Relaxed surfaces of Sb4Ac11Te8Ra (P-3m1)

Miller indices refer to the conventional cell with roughly a = 9.5 Å, c = 11.7 Å. A slab's termination, or an adsorbate's site, needn't be the most stable one. Unless it was free, the lattice is the bulk crystal's, which may come from another functional.

A (01-11) slab with Ac5RaSb2Te4 beyond the crystal's formula (Ac27Ra3Sb10Te20), relaxed in r2SCAN+rVV10:
60
Lattice="9.548 0 0 -4.774 14.2895 0 0 0 29.5569" pbc="T T F"
Te 2.48 2.317 7.943
Te 7.068 2.317 7.943
Ra 0 4.759 7.908
Te 2.468 7.21 7.892
Te 7.08 7.21 7.892
Sb -2.385 11.892 7.921
Sb 2.385 11.892 7.921
Ac 4.774 9.643 8.144
Ac 0 9.6 8.237
Ac 0 14.153 8.238
Ac 4.774 14.184 8.216
Ac 4.774 4.787 8.273
Ac 2.392 7.151 11.325
Ac 7.156 7.151 11.325
Ac -2.376 11.95 11.349
Ac 2.376 11.95 11.349
Sb 0 0 11.435
Ac 2.398 2.337 11.434
Ac 7.15 2.337 11.434
Te 0 4.775 11.388
Te 4.774 9.523 11.364
Sb 4.774 0.001 11.461
Te 4.774 4.778 11.479
Te 0 9.517 11.479
Ac 0 0.068 14.743
Te -2.312 7.096 14.744
Te 2.312 7.096 14.744
Ac 4.774 0.116 14.763
Sb 2.387 2.392 14.778
Sb 7.161 2.392 14.778
Ac 0 4.669 14.794
Ac 4.774 4.717 14.814
Ac 0 9.537 14.778
Ra 4.774 9.537 14.778
Te -2.312 11.979 14.812
Te 2.312 11.979 14.812
Te 0 0.007 18.078
Ac 2.376 2.448 18.123
Ac 7.172 2.448 18.123
Sb 0 4.784 18.096
Sb 4.774 4.785 18.122
Te 0 9.557 18.078
Te 4.774 0.01 18.169
Ac -2.376 7.124 18.208
Ac 2.376 7.124 18.208
Te 4.774 9.551 18.193
Ac -2.392 11.923 18.232
Ac 2.392 11.923 18.232
Ac 0 4.921 21.319
Ac 4.774 4.89 21.341
Ac 0 9.475 21.32
Ac -4.774 14.288 21.284
Ac 4.774 9.431 21.413
Ra 4.774 0.025 21.649
Te 2.294 2.467 21.614
Te 7.254 2.467 21.614
Sb -2.385 7.182 21.635
Sb 2.385 7.182 21.635
Te -2.468 11.865 21.665
Te 2.468 11.865 21.665

A (01-11) slab with Ac8Ra2Sb4Te8 beyond the crystal's formula (Ac52Ra6Sb20Te40), relaxed in r2SCAN+rVV10:
118
Lattice="15.0659 0 0 6.051 18.1119 0 0 0 29.5569" pbc="T T F"
Ra 7.501 7.433 7.818
Ra 10.586 16.729 7.825
Sb 15.08 7.577 7.946
Te 10.624 9.105 7.918
Sb 16.583 12.077 7.92
Te 12.081 13.519 7.909
Te 2.809 1.571 8.021
Sb 13.55 3.029 7.985
Te 9.249 4.466 8.028
Te 4.349 6.104 8.01
Te 6.045 10.648 7.951
Te 7.488 15.03 7.968
Sb 18.077 16.58 7.96
Te 13.765 18.053 8.021
Ac 10.647 1.464 8.092
Ac 14.952 0.018 8.249
Ac 16.498 4.568 8.218
Ac 12.186 6.037 8.226
Ac 18.009 9.109 8.224
Ac 13.677 10.549 8.151
Ac 15.166 15.028 8.233
Ac 9.073 12.072 8.27
Ac 19.494 13.608 8.257
Te 10.54 1.504 11.327
Te 6.048 3.011 11.341
Te 7.558 7.545 11.341
Ac 12.07 13.568 11.343
Te 10.574 16.599 11.344
Ac 7.517 0.017 11.352
Ac 2.975 1.543 11.422
Ac 13.614 3.012 11.408
Ac 9.031 4.521 11.358
Ac 4.485 6.029 11.406
Ac 15.113 7.543 11.374
Sb 3.028 9.057 11.448
Ac 10.574 9.071 11.351
Ac 5.999 10.591 11.438
Te 13.575 10.574 11.366
Ac 16.634 12.073 11.36
Ac 18.149 16.559 11.397
Sb 15.061 -0.001 11.469
Sb 16.574 4.539 11.456
Te 12.049 6.041 11.467
Te 9.063 12.075 11.47
Sb 4.543 13.575 11.475
Ac 7.5 15.102 11.457
Te 15.067 15.104 11.471
Te 9.019 4.608 14.73
Te 10.489 9.002 14.749
Te 12.048 13.671 14.744
Te 13.514 18.063 14.726
Sb 3.025 1.506 14.778
Ra 10.558 1.506 14.778
Ac 5.98 3.041 14.774
Te 13.654 3.061 14.831
Ac 1.623 4.491 14.775
Sb 4.536 6.038 14.751
Ac 12.072 6.044 14.778
Te 15.12 7.453 14.813
Ac 7.454 7.577 14.781
Ac 3.09 9.04 14.752
Sb 6.051 10.562 14.778
Ra 13.584 10.562 14.778
Ac 9.012 12.083 14.805
Te 16.679 12.121 14.808
Ac 4.648 13.547 14.776
Sb 7.566 15.086 14.806
Ac 15.096 15.08 14.779
Te 18.149 16.516 14.827
Ac 10.479 16.632 14.782
Ac 6.122 18.083 14.783
Ac 7.503 0 18.149
Ac 3.076 1.469 18.134
Sb 6.056 3.012 18.088
Ac 4.602 6.021 18.099
Te 12.1 6.02 18.086
Sb 7.559 7.549 18.082
Te 3.039 9.049 18.087
Ac 6.103 10.532 18.119
Sb 9.074 12.066 18.109
Te 15.119 15.082 18.09
Sb 10.594 16.585 18.101
Te 0.003 0.001 18.216
Te 10.577 1.508 18.23
Ac 13.6 2.995 18.205
Te 1.528 4.524 18.213
Ac 9.019 4.565 18.16
Ac 15.098 7.555 18.214
Ac 10.534 9.05 18.197
Te 13.593 10.55 18.191
Ac 16.594 12.053 18.206
Te 4.544 13.579 18.216
Ac 12.055 13.581 18.183
Ac 7.617 15.094 18.151
Ac 18.137 16.603 18.199
Ac 6.165 2.994 21.308
Ac 12.002 6.095 21.324
Ac 7.674 7.515 21.3
Ac 3.029 9.051 21.287
Ac 9.159 12.015 21.333
Ac 14.982 15.087 21.331
Ac 10.67 16.556 21.339
Ac 13.491 10.574 21.406
Te 3.242 1.441 21.535
Ac 10.47 1.547 21.465
Te 13.403 3.07 21.536
Te 7.753 15.019 21.547
Te 17.919 16.658 21.529
Sb 9.091 4.543 21.597
Te 4.614 6.094 21.589
Te 15.087 7.604 21.648
Sb 10.584 9.047 21.637
Te 6.057 10.475 21.606
Te 16.544 12.019 21.639
Sb 12.088 13.547 21.611
Sb 13.618 18.095 21.572
Ra 1.516 4.394 21.732
Ra 4.601 13.691 21.739

A (01-11) slab with Ac3RaSb2Te4 beyond the crystal's formula (Ac25Ra3Sb10Te20), relaxed in r2SCAN+rVV10:
58
Lattice="9.548 0 0 -4.774 14.2895 0 0 0 29.5569" pbc="T T F"
Ra 0 4.742 7.752
Te 2.381 2.223 8.033
Te 7.167 2.223 8.033
Te -2.376 7.314 8.04
Te 2.376 7.314 8.04
Sb -2.389 11.899 7.997
Sb 2.389 11.899 7.997
Ac 4.774 9.612 8.085
Ac 0 9.648 8.208
Ac 0 14.237 8.224
Ac 4.774 14.204 8.248
Te 0 4.769 11.32
Te 4.774 4.78 11.346
Te 4.774 9.515 11.319
Ac 2.404 2.343 11.42
Ac 7.144 2.343 11.42
Ac 2.397 7.119 11.366
Ac 7.151 7.119 11.366
Ac -2.375 11.963 11.427
Ac 2.375 11.963 11.427
Sb 0 0.001 11.473
Sb 4.774 0.003 11.456
Te 0 9.507 11.452
Te -2.321 7.092 14.726
Te 2.321 7.092 14.726
Ac 0 0.077 14.786
Ac 4.774 0.116 14.776
Sb 2.387 2.392 14.778
Sb 7.161 2.392 14.778
Ac 0 4.668 14.781
Ac 4.774 4.708 14.771
Ac 0 9.537 14.778
Ra 4.774 9.537 14.778
Te -2.321 11.983 14.831
Te 2.321 11.983 14.831
Ac 2.37 2.442 18.137
Ac 7.178 2.442 18.137
Sb 0 4.782 18.101
Sb 4.774 4.784 18.084
Ac -2.375 7.112 18.13
Ac 2.375 7.112 18.13
Te 0 9.567 18.104
Te 0 0.005 18.211
Te 4.774 0.016 18.237
Te 4.774 9.559 18.238
Ac -2.397 11.955 18.191
Ac 2.397 11.955 18.191
Ac 0 4.837 21.333
Ac 4.774 4.87 21.309
Ac 0 9.427 21.349
Te 2.393 2.562 21.524
Te 7.155 2.562 21.524
Ac 4.774 9.462 21.472
Te -2.376 11.76 21.517
Te 2.376 11.76 21.517
Sb -2.389 7.175 21.56
Sb 2.389 7.175 21.56
Ra 4.774 0.043 21.805

A (01-11) slab with Ac10Sb4Te8 beyond the crystal's formula (Ac54Ra4Sb20Te40), relaxed in r2SCAN+rVV10:
118
Lattice="15.0659 0 0 6.051 18.1119 0 0 0 29.5569" pbc="T T F"
Te 7.612 0.084 7.908
Sb 13.557 3.042 7.936
Sb 15.066 7.548 7.944
Sb 16.57 12.061 7.934
Te 12.082 13.467 7.912
Te 7.471 15.011 7.942
Ra 10.567 16.602 7.894
Sb 18.085 16.607 7.928
Te 3.002 1.624 7.952
Te 9.077 4.473 7.998
Te 4.468 5.99 8.024
Te 10.615 9.084 8
Te 6.016 10.64 8.013
Ac 10.659 1.499 8.128
Ac 13.668 10.507 8.121
Ac 14.968 0.032 8.217
Ac 6.072 3.108 8.235
Ac 16.481 4.586 8.238
Ac 12.09 6.028 8.217
Ac 18.067 9.065 8.204
Ac 9.024 11.981 8.231
Ac 19.483 13.599 8.228
Ac 15.159 15.067 8.234
Te 13.554 10.563 11.348
Ac 12.083 13.592 11.343
Ac 18.135 16.573 11.349
Ac 13.591 18.096 11.339
Sb 15.061 -0.001 11.433
Ac 2.967 1.532 11.44
Te 10.536 1.521 11.352
Te 6.043 3.012 11.45
Ac 13.614 3.014 11.36
Ac 9.038 4.558 11.359
Ac 4.501 6.066 11.439
Te 7.555 7.542 11.37
Ac 15.114 7.52 11.368
Ac 10.531 9.037 11.361
Sb 18.081 9.061 11.433
Ac 6.002 10.56 11.429
Te 9.067 12.073 11.443
Ac 16.629 12.079 11.355
Ac 7.5 15.103 11.429
Te 10.573 16.601 11.375
Sb 1.522 4.531 11.467
Te 12.055 6.038 11.468
Sb 4.541 13.575 11.452
Te 15.083 15.095 11.468
Te 12.046 13.666 14.744
Ac 6.116 18.091 14.746
Te 13.515 18.06 14.746
Sb 3.025 1.506 14.778
Ra 10.558 1.506 14.778
Ac 5.986 3.033 14.811
Te 13.653 3.064 14.811
Ac 1.621 4.49 14.771
Te 9.023 4.611 14.762
Sb 4.537 6.033 14.784
Ac 12.074 6.033 14.79
Te 15.122 7.457 14.813
Ac 7.453 7.576 14.795
Ac 3.09 9.034 14.756
Te 10.491 9.004 14.76
Sb 6.051 10.562 14.778
Ra 13.584 10.562 14.778
Ac 9.012 12.089 14.801
Te 16.677 12.12 14.797
Ac 4.649 13.548 14.762
Sb 7.565 15.091 14.773
Ac 15.094 15.091 14.767
Te 18.145 16.512 14.794
Ac 10.481 16.633 14.786
Te 0.008 0 18.107
Ac 3.084 1.48 18.117
Sb 6.056 3.012 18.124
Ac 4.602 6.021 18.128
Te 12.085 6.029 18.089
Sb 7.561 7.548 18.105
Te 3.035 9.051 18.114
Ac 6.1 10.564 18.128
Sb 9.087 12.063 18.124
Ac 7.601 15.057 18.118
Te 15.113 15.086 18.089
Sb 10.58 16.592 18.09
Te 10.581 1.49 18.205
Ac 13.576 3.028 18.218
Te 1.529 4.523 18.182
Ac 9.033 4.55 18.208
Ac 15.085 7.532 18.214
Ac 10.539 9.045 18.202
Te 13.614 10.561 18.209
Ac 16.637 12.087 18.195
Te 4.547 13.582 18.187
Ac 12.054 13.604 18.189
Ac 18.13 16.565 18.198
Ac 13.554 18.11 18.197
Ac 6.149 2.98 21.34
Ac 12.009 6.057 21.323
Ac 7.685 7.525 21.329
Ac 3.078 9.142 21.326
Ac 15.078 15.096 21.34
Ac 10.686 16.538 21.319
Ac 6.03 18.016 21.321
Ac 10.458 1.513 21.429
Ac 13.5 10.617 21.436
Ac 9.101 12.059 21.353
Te 6.086 10.484 21.544
Te 7.634 15.134 21.533
Te 3.049 1.388 21.605
Te 13.505 2.928 21.649
Sb 9.083 4.517 21.629
Te 4.631 6.113 21.615
Te 15.086 7.657 21.645
Sb 10.598 9.063 21.623
Te 16.552 12.039 21.557
Sb 12.101 13.575 21.613
Te 18.091 16.651 21.559
Sb 13.61 18.082 21.621
Ra 1.535 4.521 21.663

A (01-11) slab with Ac6Sb2Te4 beyond the crystal's formula (Ac28Ra2Sb10Te20), relaxed in r2SCAN+rVV10:
60
Lattice="9.548 0 0 -4.774 14.2895 0 0 0 29.5868" pbc="T T F"
Te 4.774 9.504 7.741
Te 0 4.797 7.939
Te 4.774 4.806 7.942
Te 0 9.521 7.868
Sb 0 14.277 7.9
Sb 4.774 14.266 7.954
Ac 2.386 2.302 8.205
Ac 7.162 2.302 8.205
Ac -2.37 11.965 8.224
Ac 2.37 11.965 8.224
Ac -2.367 7.18 8.282
Ac 2.367 7.18 8.282
Ac 4.774 0.105 11.312
Ac 0 9.534 11.314
Ra 4.774 9.539 11.341
Ac 0 0.066 11.361
Sb 2.387 2.395 11.43
Sb 7.161 2.395 11.43
Ac 0 4.686 11.432
Ac 4.774 4.725 11.431
Te -2.324 7.099 11.505
Te 2.324 7.099 11.505
Te -2.321 11.981 11.484
Te 2.321 11.981 11.484
Te 4.774 0.014 14.719
Ac 2.38 2.461 14.729
Ac 7.168 2.461 14.729
Te 0 0.01 14.818
Sb 0 4.785 14.793
Sb 4.774 4.785 14.793
Te 0 9.56 14.769
Ac -2.387 11.93 14.793
Ac 2.387 11.93 14.793
Ac 2.38 7.109 14.858
Ac 7.168 7.109 14.858
Te 4.774 9.556 14.868
Te 2.324 2.47 18.082
Te 7.224 2.47 18.082
Te -2.453 11.878 18.102
Te 2.453 11.878 18.102
Ra 4.774 0.031 18.246
Ac 4.774 4.845 18.156
Ac 0 4.883 18.154
Sb -2.387 7.175 18.157
Sb 2.387 7.175 18.157
Ac 0 9.503 18.226
Ac 0 0.036 18.273
Ac 4.774 9.464 18.275
Ac 2.367 2.39 21.305
Ac 7.181 2.39 21.305
Ac -2.386 7.267 21.382
Ac 2.386 7.267 21.382
Ac -2.404 11.894 21.363
Ac 2.404 11.894 21.363
Te 0 4.773 21.648
Te 4.774 4.764 21.645
Sb 0 9.594 21.633
Te 0 0.049 21.719
Sb 4.774 9.582 21.687
Te 4.774 0.066 21.846

A (01-11) slab with Ac4Te8 beyond the crystal's formula (Ac48Ra4Sb16Te40), relaxed in r2SCAN+rVV10:
108
Lattice="9.548 0 0 0 28.5791 0 0 0 29.5868" pbc="T T F"
Te 4.774 9.072 7.628
Te 0 23.896 7.762
Te 0 4.637 7.946
Te 4.774 23.894 7.942
Sb 0 28.535 7.95
Sb 4.774 28.538 7.898
Te 4.774 4.626 7.968
Te 4.774 19.356 8.047
Ac 2.383 7.021 8.138
Ac 7.165 7.021 8.138
Te 0 9.211 8.054
Te 0 19.371 8.104
Ac 2.387 2.218 8.227
Ac 7.161 2.218 8.227
Ac 2.398 21.5 8.208
Ac 7.15 21.5 8.208
Ac 2.397 26.297 8.23
Ac 7.151 26.297 8.23
Ra 4.774 9.651 11.073
Ac 4.774 0.092 11.324
Ac 0 9.612 11.307
Ac 0 0.057 11.376
Sb 2.386 2.375 11.446
Sb 7.162 2.375 11.446
Te 2.336 7.105 11.393
Te 7.212 7.105 11.393
Te 2.301 12.039 11.386
Te 7.247 12.039 11.386
Sb 2.391 16.605 11.41
Sb 7.157 16.605 11.41
Ac 0 18.894 11.397
Ac 4.774 18.856 11.358
Ra 0 23.831 11.374
Ac 4.774 23.882 11.395
Ac 0 4.645 11.477
Ac 4.774 4.675 11.472
Te 2.474 21.376 11.455
Te 7.074 21.376 11.455
Te 2.441 26.272 11.486
Te 7.107 26.272 11.486
Ac 0 14.413 11.643
Ac 4.774 14.357 11.685
Te 0 9.556 14.649
Te 4.774 0.014 14.72
Ac 2.382 2.455 14.736
Ac 7.166 2.455 14.736
Te 4.774 9.552 14.66
Sb 4.774 19.084 14.748
Te 0 0.015 14.809
Sb 0 4.775 14.839
Sb 4.774 4.777 14.822
Ac 2.377 7.095 14.801
Ac 7.171 7.095 14.801
Ac 2.387 11.93 14.793
Ac 7.161 11.93 14.793
Ac 2.397 16.764 14.786
Ac 7.151 16.764 14.786
Sb 0 19.082 14.764
Te 4.774 23.844 14.778
Ac 2.387 26.219 14.793
Ac 7.161 26.219 14.793
Te 0 14.307 14.927
Te 4.774 14.303 14.938
Ac 2.392 21.404 14.851
Ac 7.156 21.404 14.851
Te 0 23.845 14.867
Ac 4.774 9.446 17.944
Ac 0 9.503 17.902
Te 2.3 2.483 18.132
Te 7.248 2.483 18.132
Ac 0 19.184 18.115
Ac 4.774 19.214 18.11
Sb 2.388 21.484 18.14
Sb 7.16 21.484 18.14
Te 2.333 26.166 18.101
Te 7.215 26.166 18.101
Ra 4.774 0.028 18.213
Ac 0 5.003 18.228
Ac 4.774 4.966 18.19
Sb 2.383 7.255 18.177
Sb 7.165 7.255 18.177
Te 2.473 11.82 18.2
Te 7.075 11.82 18.2
Te 2.438 16.754 18.194
Te 7.11 16.754 18.194
Ac 4.774 23.803 18.211
Ac 0 28.556 18.191
Ac 4.774 14.248 18.28
Ac 0 23.768 18.263
Ra 0 14.208 18.514
Ac 2.376 2.359 21.379
Ac 7.172 2.359 21.379
Ac 2.391 16.838 21.449
Ac 7.157 16.838 21.449
Ac 2.387 21.641 21.36
Ac 7.161 21.641 21.36
Ac 2.377 26.141 21.356
Ac 7.171 26.141 21.356
Te 0 4.503 21.54
Te 4.774 4.488 21.483
Te 4.774 14.648 21.532
Te 0 19.233 21.619
Te 4.774 19.222 21.641
Sb 4.774 23.903 21.637
Te 0 28.545 21.645
Sb 0 23.9 21.689
Te 4.774 28.542 21.824
Te 0 14.787 21.959

A (01-11) slab with Ac16Sb6Te12 beyond the crystal's formula (Ac27RaSb10Te20), relaxed in r2SCAN+rVV10:
58
Lattice="9.548 0 0 -4.774 14.2895 0 0 0 29.5569" pbc="T T F"
Te 2.464 2.35 8.023
Te 7.084 2.35 8.023
Te 2.459 7.177 8.014
Te 7.089 7.177 8.014
Sb -2.386 11.893 7.955
Sb 2.386 11.893 7.955
Ac 4.774 9.615 8.103
Ac 4.774 4.751 8.2
Ac 0 9.548 8.203
Ac 0 14.204 8.223
Ac 4.774 14.273 8.2
Te 4.774 9.504 11.338
Ac 2.367 2.344 11.429
Ac 7.181 2.344 11.429
Te 0 4.775 11.363
Te 4.774 4.774 11.422
Ac -2.354 7.129 11.367
Ac 2.354 7.129 11.367
Te 0 9.523 11.45
Ac -2.373 11.955 11.368
Ac 2.373 11.955 11.368
Sb 4.774 14.279 11.425
Sb 4.774 0.012 11.453
Ac 0 0.071 14.751
Ac 4.774 0.119 14.768
Sb 2.387 2.392 14.778
Sb 7.161 2.392 14.778
Ac 0 4.666 14.789
Ac 4.774 4.714 14.806
Te -2.317 7.095 14.759
Te 2.317 7.095 14.759
Ac 0 9.537 14.778
Ra 4.774 9.537 14.778
Te -2.317 11.979 14.798
Te 2.317 11.979 14.798
Te 0 0.011 18.135
Ac 2.407 2.441 18.128
Ac 7.141 2.441 18.128
Sb 0 4.773 18.104
Sb 4.774 4.795 18.131
Te 0 9.552 18.107
Te 4.774 0.01 18.194
Ac -2.373 7.119 18.188
Ac 2.373 7.119 18.188
Te 4.774 9.57 18.219
Ac -2.354 11.945 18.19
Ac 2.354 11.945 18.19
Ac 0 4.87 21.334
Ac 0 0.034 21.357
Ac 4.774 4.801 21.357
Ac 0 9.526 21.354
Te 2.31 2.435 21.534
Te 7.238 2.435 21.534
Ac 4.774 9.46 21.454
Te -2.459 11.897 21.543
Te 2.459 11.897 21.543
Sb -2.386 7.181 21.602
Sb 2.386 7.181 21.602

A (01-11) slab with Ac2Ra2Te8 beyond the crystal's formula (Ac46Ra6Sb16Te40), relaxed in r2SCAN+rVV10:
108
Lattice="9.548 0 0 0 28.5791 0 0 0 29.5569" pbc="T T F"
Ra 0 4.653 7.705
Ra 4.774 19.174 7.751
Sb 2.386 11.921 7.937
Sb 7.162 11.921 7.937
Te 2.429 7.278 7.954
Te 7.119 7.278 7.954
Te 2.339 16.581 8.002
Te 7.209 16.581 8.002
Te 2.577 2.502 8.057
Te 6.971 2.502 8.057
Ac 4.774 9.687 8.129
Te 2.201 21.366 8.084
Te 7.347 21.366 8.084
Ac 4.774 4.769 8.178
Ac 0 9.659 8.243
Ac 0 19.06 8.224
Ac 0 14.175 8.278
Ac 4.774 14.202 8.251
Te 0 23.873 11.237
Ac 2.378 2.204 11.295
Ac 7.17 2.204 11.295
Te 0 4.772 11.322
Te 4.774 9.526 11.349
Ac 2.39 21.516 11.283
Ac 7.158 21.516 11.283
Te 4.774 23.854 11.348
Sb 0 28.477 11.345
Te 4.774 4.78 11.419
Ac 2.358 7.178 11.363
Ac 7.19 7.178 11.363
Ac 2.371 11.965 11.374
Ac 7.177 11.965 11.374
Te 4.774 19.081 11.365
Sb 4.774 28.482 11.396
Te 0 9.547 11.477
Sb 0 14.306 11.499
Sb 4.774 14.288 11.464
Ac 2.391 16.618 11.492
Ac 7.157 16.618 11.492
Te 0 19.074 11.46
Ac 2.395 26.242 11.58
Ac 7.153 26.242 11.58
Ac 0 0.081 14.715
Ac 4.774 0.126 14.748
Sb 2.39 2.395 14.703
Sb 7.158 2.395 14.703
Te 2.317 7.089 14.735
Te 7.231 7.089 14.735
Te 2.459 21.388 14.687
Te 7.089 21.388 14.687
Ac 0 4.658 14.758
Ac 4.774 4.71 14.8
Ac 0 9.537 14.778
Ra 4.774 9.537 14.778
Te 2.317 11.986 14.822
Te 7.231 11.986 14.822
Ac 0 14.417 14.799
Ac 4.774 14.364 14.757
Ac 4.774 18.948 14.808
Ac 0 18.993 14.842
Ra 0 23.827 14.778
Ac 4.774 23.827 14.778
Sb 2.39 16.68 14.854
Sb 7.158 16.68 14.854
Te 2.459 26.265 14.87
Te 7.089 26.265 14.87
Ac 2.395 21.411 17.977
Ac 7.153 21.411 17.977
Te 0 0.001 18.097
Ac 2.391 2.456 18.065
Ac 7.157 2.456 18.065
Sb 0 4.768 18.058
Sb 4.774 4.787 18.093
Te 0 9.528 18.08
Te 4.774 14.295 18.138
Ac 2.371 7.109 18.183
Ac 7.177 7.109 18.183
Te 4.774 9.548 18.208
Ac 2.358 11.896 18.193
Ac 7.19 11.896 18.193
Te 0 14.302 18.235
Sb 0 19.177 18.211
Sb 4.774 19.172 18.161
Te 4.774 23.799 18.209
Te 4.774 28.572 18.192
Ac 2.378 16.871 18.262
Ac 7.17 16.871 18.262
Te 0 23.78 18.32
Ac 2.39 26.138 18.274
Ac 7.158 26.138 18.274
Ac 0 0.014 21.333
Ac 0 4.899 21.279
Ac 4.774 4.872 21.306
Ac 0 9.415 21.314
Ac 4.774 9.387 21.428
Ac 4.774 14.305 21.379
Te 2.577 16.572 21.5
Te 6.971 16.572 21.5
Te 2.201 26.287 21.472
Te 7.347 26.287 21.472
Te 2.339 2.493 21.555
Te 7.209 2.493 21.555
Sb 2.386 7.153 21.62
Sb 7.162 7.153 21.62
Te 2.429 11.797 21.603
Te 7.119 11.797 21.603
Ra 4.774 28.479 21.806
Ra 0 14.421 21.852

A (01-11) slab with Ac10Ra2Sb2Te8 beyond the crystal's formula (Ac54Ra6Sb18Te40), relaxed in r2SCAN+rVV10:
118
Lattice="15.0659 0 0 6.051 18.1119 0 0 0 29.5569" pbc="T T F"
Te 7.647 0.051 7.908
Te 9.1 4.42 7.915
Ra 7.56 7.546 7.903
Sb 15.085 7.539 7.935
Te 10.672 9.111 7.947
Sb 16.609 12.083 7.94
Te 12.138 13.482 7.937
Ra 10.572 16.601 7.902
Te 3.001 1.602 7.97
Sb 13.584 2.996 7.957
Te 4.456 5.965 7.951
Te 6.028 10.665 7.968
Te 7.491 15.035 7.986
Sb 18.139 16.609 7.966
Ac 13.723 10.521 8.129
Ac 10.717 1.455 8.186
Ac 12.167 5.976 8.242
Ac 18.018 9.084 8.228
Ac 15.213 15.081 8.241
Ac 6.055 2.999 8.273
Ac 16.466 4.535 8.27
Ac 9.077 12.084 8.346
Ac 19.528 13.646 8.282
Ac 15.001 0.026 8.592
Ac 7.544 0.003 11.34
Ac 9.046 4.493 11.348
Te 13.592 10.569 11.345
Ac 2.957 1.509 11.434
Te 10.535 1.506 11.396
Ac 13.609 2.989 11.37
Ac 4.466 6.031 11.44
Te 7.554 7.535 11.382
Ac 15.131 7.49 11.363
Sb 3.037 9.058 11.442
Ac 10.564 9.066 11.381
Ac 16.675 12.086 11.366
Ac 12.082 13.603 11.37
Ac 7.534 15.09 11.45
Te 10.595 16.604 11.373
Ac 18.188 16.61 11.378
Te 6.007 2.998 11.473
Sb 1.518 4.511 11.483
Te 12.053 6.017 11.471
Ac 6.022 10.618 11.459
Sb 4.557 13.596 11.495
Te 15.126 15.115 11.474
Te 9.085 12.091 11.558
Ac 3.109 9.042 14.749
Ac 6.108 18.079 14.691
Te 13.507 18.057 14.748
Sb 3.006 1.499 14.762
Ra 10.554 1.505 14.795
Ac 5.968 3.025 14.808
Te 13.649 3.057 14.796
Ac 1.615 4.485 14.764
Te 9.011 4.608 14.75
Sb 4.538 6.034 14.778
Ac 12.071 6.034 14.778
Te 15.132 7.459 14.807
Ac 7.462 7.583 14.793
Te 10.493 9.01 14.761
Sb 6.07 10.569 14.795
Ra 13.588 10.563 14.762
Te 16.687 12.123 14.809
Ac 4.659 13.554 14.783
Te 12.052 13.668 14.754
Sb 7.564 15.09 14.778
Ac 15.097 15.09 14.778
Te 18.142 16.511 14.803
Ac 10.469 16.626 14.774
Ac 9.019 12.1 14.866
Te 6.042 18.089 17.999
Ac 3.054 1.45 18.098
Sb 6.039 3.009 18.115
Ac 4.611 6.037 18.117
Te 12.089 6.051 18.086
Sb 7.559 7.556 18.074
Te 3.069 9.07 18.084
Ac 6.119 10.558 18.123
Ac 7.594 15.09 18.107
Te 15.067 15.064 18.083
Sb 10.571 16.583 18.062
Te 10.55 1.499 18.212
Ac 13.578 3.001 18.176
Te 1.523 4.533 18.175
Ac 9.012 4.578 18.193
Ac 15.097 7.574 18.209
Ac 10.533 9.079 18.187
Te 13.608 10.562 18.16
Ac 16.599 12.065 18.217
Ac 12.006 13.569 18.179
Te 19.598 13.576 18.184
Ac 18.112 16.577 18.186
Ac 13.519 18.093 18.191
Ac 9.141 12.042 20.965
Ac 6.05 18.095 21.211
Ac 6.125 2.984 21.329
Ac 11.975 6.091 21.315
Ac 7.677 7.533 21.287
Ac 18.087 9.069 21.284
Ac 14.98 15.099 21.316
Ac 10.666 16.534 21.275
Ac 10.42 1.547 21.428
Ac 13.426 10.612 21.371
Te 3.049 1.403 21.589
Te 13.471 2.957 21.61
Sb 9.058 4.528 21.622
Te 4.62 6.103 21.606
Te 15.042 7.648 21.642
Sb 10.558 9.072 21.6
Te 6.076 10.466 21.587
Te 16.495 12.017 21.648
Sb 12.055 13.571 21.591
Te 7.636 15.144 21.571
Te 18.055 16.697 21.619
Sb 13.585 18.096 21.617
Ra 1.517 4.521 21.654
Ra 4.556 13.578 21.655
